Relaxed structures: I4/mmm NbPd3(101) on P3121 Te(10-10)

3 cells of NbPd3(101) on 2 of Te(10-10), with [13-1] along [1-21-3]; the film is strained by +1.8% and +0.4% in the plane and −1.0% along its normal. The learned potential PET-MAD placed the film on the substrate, for up to three pairs of terminations. DFT then relaxed up to 6 Å on each side of the interface, with the rest of the substrate held and the rest of the film rigid, and the same atoms of each slab alone.

The interface (12 Nb, 36 Pd and 36 Te atoms), relaxed in r2SCAN+rVV10:
84
Lattice="4.4666 5.9503 0 -4.4666 5.9503 0 0 0 50.4" pbc="T T F"
Te -1.718 5.838 7.214
Te 2.749 5.838 7.214
Te 1.069 1.902 8.127
Te 1.069 7.852 8.127
Te -1.65 3.876 9.239
Te 2.817 3.876 9.239
Te -3.894 5.936 11.134
Te 0.573 5.936 11.134
Te -1.185 1.983 12.148
Te -1.185 7.934 12.148
Te 0.592 3.967 13.174
Te 0.592 9.917 13.174
Te -1.641 5.95 14.99
Te 2.826 5.95 14.99
Te 1.048 1.983 16.016
Te 1.048 7.934 16.016
Te -1.641 3.967 17.042
Te 2.826 3.967 17.042
Te -3.874 5.95 18.858
Te 0.592 5.95 18.858
Te -1.185 1.983 19.884
Te -1.185 7.934 19.884
Te 0.592 3.967 20.91
Te 0.592 9.917 20.91
Te -1.641 5.95 22.726
Te 2.826 5.95 22.726
Te 1.048 1.983 23.752
Te 1.048 7.934 23.752
Te -1.289 4.34 24.871
Te 3.201 4.37 24.882
Te 0.407 0.722 26.033
Te 0.34 6.641 26.01
Te -2.04 8.508 28.528
Te 2.555 6.963 28.684
Te -3.482 4.734 28.839
Te -0.091 4.81 29.433
Nb 2.825 4.716 30.325
Nb -1.896 2.929 30.507
Nb -1.929 6.684 30.46
Pd 0.882 2.82 31.226
Pd 0.891 6.749 31.196
Pd 0.816 10.744 31.46
Pd 3.519 6.838 32.04
Pd -0.936 8.675 32.056
Pd -0.88 4.804 32.21
Pd 1.792 4.785 32.943
Pd -2.785 6.805 33.005
Pd 1.683 8.724 33.005
Nb -0.107 2.783 33.851
Nb -0.107 6.79 33.85
Nb -0.147 10.746 33.919
Pd -1.952 4.79 34.734
Pd 2.522 6.775 34.723
Pd -1.942 8.754 34.727
Pd 0.705 4.789 35.559
Pd -3.767 6.772 35.6
Pd 0.699 8.76 35.598
Pd -1.108 2.807 36.441
Pd 3.358 4.79 36.441
Pd -1.108 6.774 36.441
Nb 1.549 2.81 37.311
Nb -2.917 4.793 37.311
Nb 1.549 6.777 37.311
Pd -0.261 0.824 38.182
Pd -0.261 4.791 38.182
Pd -0.261 8.758 38.182
Pd -2.08 2.807 39.021
Pd 2.387 4.791 39.021
Pd -2.08 6.774 39.021
Pd 0.597 2.807 39.853
Pd 0.597 6.774 39.853
Pd 0.597 10.741 39.853
Nb -1.236 4.792 40.842
Nb 3.23 6.775 40.842
Nb -1.236 8.758 40.842
Pd 1.388 4.791 41.583
Pd -3.078 6.774 41.583
Pd 1.388 8.758 41.583
Pd -0.399 2.808 42.449
Pd -0.399 6.775 42.449
Pd -0.399 10.742 42.449
Pd -2.169 4.791 43.187
Pd 2.298 6.774 43.187
Pd -2.169 8.758 43.187

The strained slab of I4/mmm NbPd3(101) alone (12 Nb and 36 Pd atoms), relaxed in r2SCAN+rVV10:
48
Lattice="4.4666 5.9503 0 -4.4666 5.9503 0 0 0 25.6" pbc="T T F"
Nb -1.823 2.828 6.552
Nb 2.642 4.811 6.552
Nb -1.822 6.794 6.553
Pd 0.9 2.827 7.057
Pd -3.566 4.811 7.057
Pd 0.9 6.795 7.058
Pd -0.898 4.81 7.939
Pd 3.568 6.794 7.939
Pd -0.898 8.779 7.939
Pd 1.679 4.811 8.889
Pd -2.788 6.794 8.889
Pd 1.679 8.778 8.889
Nb -0.136 2.827 9.746
Nb -0.137 6.795 9.746
Nb -0.136 10.761 9.746
Pd -1.966 4.811 10.599
Pd 2.5 6.794 10.599
Pd -1.966 8.778 10.599
Pd 0.678 4.811 11.464
Pd -3.788 6.795 11.464
Pd 0.678 8.778 11.464
Pd -1.137 2.827 12.308
Pd 3.33 4.81 12.308
Pd -1.137 6.794 12.308
Nb 1.521 2.83 13.179
Nb -2.946 4.813 13.179
Nb 1.521 6.797 13.179
Pd -0.29 0.844 14.05
Pd -0.29 4.811 14.05
Pd -0.29 8.778 14.05
Pd -2.109 2.827 14.888
Pd 2.358 4.811 14.888
Pd -2.109 6.794 14.888
Pd 0.568 2.827 15.72
Pd 0.568 6.794 15.72
Pd 0.568 10.761 15.72
Nb -1.265 4.812 16.709
Nb 3.201 6.795 16.709
Nb -1.265 8.779 16.709
Pd 1.359 4.811 17.451
Pd -3.107 6.795 17.451
Pd 1.359 8.778 17.451
Pd -0.428 2.828 18.317
Pd -0.428 6.795 18.317
Pd -0.428 10.762 18.317
Pd -2.198 4.811 19.055
Pd 2.269 6.794 19.055
Pd -2.198 8.778 19.055

The interface (12 Nb, 36 Pd and 36 Te atoms), relaxed in r2SCAN+rVV10:
84
Lattice="4.4666 5.9503 0 -4.4666 5.9503 0 0 0 50.4" pbc="T T F"
Te -1.718 5.838 7.157
Te 2.749 5.838 7.157
Te 1.069 1.902 8.069
Te 1.069 7.852 8.069
Te -1.65 3.876 9.181
Te 2.817 3.876 9.181
Te -3.894 5.936 11.077
Te 0.573 5.936 11.077
Te -1.185 1.983 12.09
Te -1.185 7.934 12.09
Te 0.592 3.967 13.116
Te 0.592 9.917 13.116
Te -1.641 5.95 14.932
Te 2.826 5.95 14.932
Te 1.048 1.983 15.958
Te 1.048 7.934 15.958
Te -1.641 3.967 16.985
Te 2.826 3.967 16.985
Te -3.874 5.95 18.8
Te 0.592 5.95 18.8
Te -1.185 1.983 19.827
Te -1.185 7.934 19.827
Te 0.592 3.967 20.853
Te 0.592 9.917 20.853
Te -1.641 5.95 22.669
Te 2.826 5.95 22.669
Te 1.048 1.983 23.695
Te 1.048 7.934 23.695
Te -1.542 4.031 24.682
Te -1.424 9.968 24.709
Te -3.809 6.747 26.292
Te 0.504 5.633 26.409
Te -1.285 7.605 27.104
Te 1.089 3.797 29.494
Te -3.441 5.737 29.491
Te 1.249 7.76 29.527
Pd -1.485 3.811 30.529
Pd 2.971 5.748 30.547
Pd -1.446 7.729 30.496
Nb 0.301 1.798 31.408
Nb 0.319 5.772 31.421
Nb 0.302 9.706 31.429
Pd 2.155 3.762 32.245
Pd -2.312 5.775 32.243
Pd 2.176 7.752 32.274
Pd -0.505 3.791 33.109
Pd 3.963 5.754 33.113
Pd -0.51 7.741 33.106
Pd 1.302 1.798 33.92
Pd 1.313 5.759 33.92
Pd 1.311 9.733 33.924
Nb -1.318 1.798 34.844
Nb -1.324 5.766 34.839
Nb -1.32 9.732 34.835
Pd 0.502 3.783 35.68
Pd -3.963 5.765 35.684
Pd 0.501 7.747 35.678
Pd -2.135 3.781 36.529
Pd 2.331 5.764 36.529
Pd -2.135 7.748 36.529
Pd -0.338 1.798 37.393
Pd -0.338 5.765 37.393
Pd -0.338 9.732 37.393
Nb 1.471 3.784 38.263
Nb -2.996 5.768 38.263
Nb 1.471 7.751 38.263
Pd -1.157 3.783 39.131
Pd 3.31 5.767 39.131
Pd -1.157 7.75 39.131
Pd 0.641 1.798 39.96
Pd 0.641 5.765 39.96
Pd 0.641 9.732 39.96
Pd 2.432 3.782 40.794
Pd -2.035 5.766 40.794
Pd 2.432 7.749 40.794
Nb -0.187 3.787 41.753
Nb 4.28 5.77 41.753
Nb -0.187 7.754 41.753
Pd 1.603 5.766 42.507
Pd -2.864 7.75 42.507
Pd 1.603 9.733 42.507
Pd -1.019 1.799 43.337
Pd -1.019 5.765 43.337
Pd -1.019 9.732 43.337

The strained slab of I4/mmm NbPd3(101) alone (12 Nb and 36 Pd atoms), relaxed in r2SCAN+rVV10:
48
Lattice="4.4666 5.9503 0 -4.4666 5.9503 0 0 0 25.92" pbc="T T F"
Pd -1.352 3.813 6.558
Pd 3.111 5.796 6.558
Pd -1.352 7.78 6.558
Nb 0.328 1.829 7.504
Nb 0.329 5.797 7.503
Nb 0.328 9.764 7.504
Pd 2.1 3.812 8.147
Pd -2.366 5.797 8.146
Pd 2.1 7.781 8.147
Pd -0.518 3.813 9.1
Pd 3.949 5.797 9.1
Pd -0.518 7.779 9.1
Pd 1.312 1.829 9.949
Pd 1.312 5.796 9.949
Pd 1.312 9.764 9.949
Nb -1.337 1.83 10.851
Nb -1.337 5.797 10.851
Nb -1.337 9.763 10.851
Pd 0.491 3.813 11.695
Pd -3.975 5.797 11.695
Pd 0.491 7.78 11.696
Pd -2.15 3.813 12.545
Pd 2.316 5.796 12.545
Pd -2.15 7.78 12.545
Pd -0.353 1.829 13.408
Pd -0.353 5.796 13.408
Pd -0.353 9.763 13.408
Nb 1.456 3.816 14.279
Nb -3.011 5.799 14.279
Nb 1.456 7.783 14.279
Pd -1.172 3.815 15.147
Pd 3.295 5.798 15.147
Pd -1.172 7.782 15.147
Pd 0.626 1.83 15.976
Pd 0.626 5.796 15.976
Pd 0.626 9.763 15.976
Pd 2.417 3.814 16.809
Pd -2.05 5.797 16.809
Pd 2.417 7.781 16.809
Nb -0.202 3.819 17.769
Nb 4.265 5.802 17.769
Nb -0.202 7.785 17.769
Pd 1.588 5.798 18.523
Pd -2.879 7.781 18.523
Pd 1.588 9.765 18.523
Pd -1.034 1.83 19.353
Pd -1.034 5.797 19.353
Pd -1.034 9.764 19.353

The interface (12 Nb, 36 Pd and 36 Te atoms), relaxed in r2SCAN+rVV10:
84
Lattice="4.4666 5.9503 0 -4.4666 5.9503 0 0 0 50.4" pbc="T T F"
Te -1.718 5.838 7.117
Te 2.749 5.838 7.117
Te 1.069 1.902 8.029
Te 1.069 7.852 8.029
Te -1.65 3.876 9.141
Te 2.817 3.876 9.141
Te -3.894 5.936 11.037
Te 0.573 5.936 11.037
Te -1.185 1.983 12.05
Te -1.185 7.934 12.05
Te 0.592 3.967 13.077
Te 0.592 9.917 13.077
Te -1.641 5.95 14.893
Te 2.826 5.95 14.893
Te 1.048 1.983 15.919
Te 1.048 7.934 15.919
Te -1.641 3.967 16.945
Te 2.826 3.967 16.945
Te -3.874 5.95 18.761
Te 0.592 5.95 18.761
Te -1.185 1.983 19.787
Te -1.185 7.934 19.787
Te 0.592 3.967 20.813
Te 0.592 9.917 20.813
Te -1.641 5.95 22.629
Te 2.826 5.95 22.629
Te 1.048 1.983 23.655
Te 1.048 7.934 23.655
Te -1.498 3.95 24.601
Te 2.871 3.976 24.65
Te 0.539 5.953 26.413
Te -3.707 5.098 26.68
Te -1.775 7.073 27.28
Te 0.051 0.612 29.513
Te 0.24 4.453 29.493
Te 0.243 8.56 29.594
Pd -1.681 6.499 30.261
Pd -1.66 2.593 30.431
Pd 2.792 4.543 30.421
Pd 0.962 2.546 31.305
Pd 0.931 6.506 31.259
Pd 0.954 10.547 31.295
Nb -0.905 4.582 32.221
Nb -0.914 8.497 32.235
Nb 3.559 6.519 32.265
Pd 1.746 4.549 33.04
Pd -2.707 6.532 33.025
Pd 1.741 8.514 33.021
Pd -0.072 2.57 33.868
Pd -0.055 6.532 33.872
Pd -0.066 10.489 33.873
Pd -1.892 4.546 34.73
Pd 2.57 6.533 34.743
Pd -1.901 8.512 34.742
Nb 0.744 4.538 35.631
Nb -3.72 6.534 35.618
Nb 0.742 8.517 35.623
Pd -1.09 2.564 36.479
Pd 3.377 4.547 36.479
Pd -1.09 6.531 36.479
Pd 1.575 2.563 37.343
Pd -2.892 4.546 37.343
Pd 1.575 6.53 37.343
Pd -0.223 0.58 38.206
Pd -0.223 4.546 38.206
Pd -0.223 8.513 38.206
Nb 2.404 4.547 39.027
Nb -2.063 6.531 39.027
Nb 2.404 8.514 39.027
Pd 0.602 2.564 39.931
Pd 0.602 6.531 39.931
Pd 0.602 10.498 39.931
Pd -1.218 4.545 40.774
Pd 3.248 6.529 40.774
Pd -1.218 8.512 40.774
Pd 1.399 4.545 41.752
Pd -3.067 6.529 41.752
Pd 1.399 8.512 41.752
Nb -0.412 2.562 42.37
Nb -0.412 6.529 42.37
Nb -0.412 10.496 42.37
Pd -2.017 4.544 43.328
Pd 2.449 6.527 43.328
Pd -2.017 8.511 43.328

The strained slab of I4/mmm NbPd3(101) alone (12 Nb and 36 Pd atoms), relaxed in r2SCAN+rVV10:
48
Lattice="4.4666 5.9503 0 -4.4666 5.9503 0 0 0 25.92" pbc="T T F"
Pd -1.698 2.535 6.549
Pd 2.769 4.519 6.549
Pd -1.698 6.502 6.549
Pd 0.912 2.535 7.39
Pd 0.912 6.502 7.39
Pd 0.912 10.469 7.39
Nb -0.884 4.519 8.133
Nb 3.583 6.502 8.133
Nb -0.884 8.486 8.133
Pd 1.78 4.519 9.105
Pd -2.687 6.502 9.105
Pd 1.78 8.485 9.105
Pd 0.008 2.535 9.938
Pd 0.008 6.502 9.938
Pd 0.008 10.469 9.938
Pd -1.794 4.519 10.761
Pd 2.673 6.502 10.761
Pd -1.794 8.485 10.761
Nb 0.824 4.519 11.635
Nb -3.643 6.502 11.635
Nb 0.824 8.485 11.635
Pd -1.007 2.535 12.508
Pd -1.007 6.502 12.508
Pd -1.007 10.469 12.508
Pd 1.658 2.534 13.371
Pd -2.809 4.518 13.371
Pd 1.658 6.501 13.371
Pd -0.14 0.551 14.235
Pd -0.14 4.518 14.235
Pd -0.14 8.485 14.235
Nb 2.487 4.519 15.055
Nb -1.98 6.502 15.055
Nb 2.487 8.486 15.055
Pd 0.685 2.535 15.959
Pd 0.685 6.502 15.959
Pd 0.685 10.469 15.959
Pd -1.135 4.516 16.802
Pd 3.331 6.5 16.802
Pd -1.135 8.483 16.802
Pd 1.482 4.517 17.78
Pd -2.984 6.5 17.78
Pd 1.482 8.483 17.78
Nb -0.329 2.534 18.398
Nb -0.329 6.501 18.398
Nb -0.329 10.467 18.398
Pd -1.934 4.515 19.356
Pd 2.532 6.499 19.356
Pd -1.934 8.482 19.356
